Relaxed surfaces of Cu2GeTe3 (Cc)

Miller indices refer to the conventional cell with roughly a = 7.3 Å, b = 12.7 Å, c = 7.3 Å, beta = 109.1°. A slab's termination, or an adsorbate's site, needn't be the most stable one. Unless it was free, the lattice is the bulk crystal's, which may come from another functional.

A (001) slab (8 Cu, 4 Ge and 12 Te atoms), relaxed in r2SCAN with the first 12 atoms held:
24
Lattice="7.3129 0 0 3.6564 6.3455 0 0 0 25.6062" pbc="T T F"
Cu 6.186 3.187 10.623
Cu 9.75 5.284 10.597
Ge 2.538 1.097 10.716
Te 5.034 1.075 11.504
Te 8.562 3.22 11.543
Te 4.87 5.221 11.466
Cu 4.876 1.061 14.063
Cu 8.625 3.159 14.09
Ge 4.976 5.248 14.182
Te 7.309 1.125 14.933
Te 3.688 3.125 15.01
Te 7.472 5.271 14.971
Ge 7.362 5.291 6.756
Cu 7.317 1.089 7.784
Cu 3.702 3.207 7.781
Te 2.486 1.045 8.044
Te 9.73 5.308 8.024
Te 6.162 3.263 8.051
Ge 7.384 1.027 17.646
Cu 3.734 3.179 17.587
Cu 7.368 5.266 17.552
Te 2.563 1.052 18.422
Te 9.772 5.235 18.449
Te 6.156 3.181 18.456

A (13-1) slab (12 Cu, 6 Ge and 18 Te atoms), relaxed in r2SCAN with the first 12 atoms held:
36
Lattice="8.4767 0 0 -2.1655 10.9891 0 0 0 22.1311" pbc="T T F"
Cu -0.031 1.831 10.605
Ge 4.362 1.863 10.584
Cu 6.386 5.549 10.632
Ge 4.331 9.143 10.649
Cu -0.062 9.153 10.612
Cu 2.148 5.533 10.655
Te 2.08 3.084 11.414
Te 0.029 6.723 11.421
Te 6.444 3.146 11.519
Te 4.267 6.668 11.499
Te 2.049 10.332 11.524
Te 6.413 10.452 11.547
Ge 0.016 4.335 6.704
Ge 6.375 7.916 6.741
Cu 6.43 0.61 7.813
Cu 2.069 0.657 7.776
Cu 4.274 4.333 7.76
Cu 2.01 7.911 7.795
Te 4.258 1.838 7.94
Te -0.006 1.981 8.037
Te 4.207 9.113 7.978
Te -0.111 9.177 8.034
Te 2.076 5.452 8.055
Te 6.431 5.538 8.081
Ge 2.257 3.03 14.108
Cu 6.318 3.038 14.083
Ge 0.065 6.821 14.052
Cu 4.266 6.773 14.071
Cu 2.149 10.437 14.107
Cu 6.363 10.36 14.118
Te 6.447 0.625 14.79
Te 0.011 4.26 14.922
Te 2.175 0.572 14.982
Te 4.319 4.364 14.975
Te 6.382 7.932 15.032
Te 2.194 8.022 14.98

A (100) slab (12 Cu, 6 Ge and 18 Te atoms), relaxed in r2SCAN with the first 12 atoms held:
36
Lattice="7.3486 0 0 0 12.6911 0 0 0 22.1595" pbc="T T F"
Te 2.538 3.125 10.639
Te 6.151 5.221 10.58
Te 2.477 7.471 10.58
Te 6.212 9.566 10.639
Te 6.133 1.075 10.746
Te 2.459 11.616 10.746
Cu 1.251 1.061 11.446
Cu 4.925 11.63 11.446
Cu 4.92 3.187 11.542
Cu 1.246 9.504 11.542
Ge 1.33 5.248 11.58
Ge 5.004 7.443 11.58
Te 0.002 3.233 7.104
Te 3.677 9.458 7.104
Te 3.678 1.084 7.16
Te 0.004 11.607 7.16
Te 3.659 5.261 7.361
Te 7.334 7.43 7.361
Cu 6.093 5.312 8.002
Cu 2.419 7.379 8.002
Ge 6.197 1.14 8.132
Cu 2.401 3.158 8.064
Cu 6.075 9.533 8.064
Ge 2.523 11.551 8.132
Te 1.447 0.954 14.025
Te 5.122 11.738 14.025
Te 4.994 3.085 14.128
Te 1.319 9.606 14.128
Te 1.281 5.258 14.222
Te 4.955 7.433 14.222
Cu 0.124 3.032 14.343
Cu 3.778 5.233 14.304
Cu 0.103 7.458 14.304
Cu 3.798 9.659 14.343
Ge 3.812 1.018 15.413
Ge 0.138 11.673 15.413

A (110) slab (8 Cu, 4 Ge and 12 Te atoms), relaxed in r2SCAN with the first 10 atoms held:
24
Lattice="7.3236 0 0 1.2161 7.2473 0 0 0 26.1065" pbc="T T F"
Cu 5.754 4.023 10.97
Te 0.836 4.85 11.28
Cu 7.034 0.088 11.901
Te 2.091 0.914 12.307
Cu 2.158 3.403 12.915
Te 4.539 4.308 13.192
Cu 4.562 6.72 14.014
Te 5.764 0.315 14.141
Ge 5.735 2.883 15.032
Te 0.998 3.612 15.215
Te 8.225 5.942 7.138
Te 2.177 2.139 8.117
Cu 7.369 0.819 8.408
Ge 2.089 4.701 8.984
Te 4.669 5.433 9.111
Ge 3.357 0.694 10.008
Te 5.824 1.59 10.23
Ge 8.135 6.163 16.149
Te 3.347 6.98 16.266
Cu 2.481 2.175 16.633
Te 4.684 3.067 17.468
Cu 4.891 5.546 17.598
Cu 4.212 0.644 17.763
Te 7.132 6.218 18.55
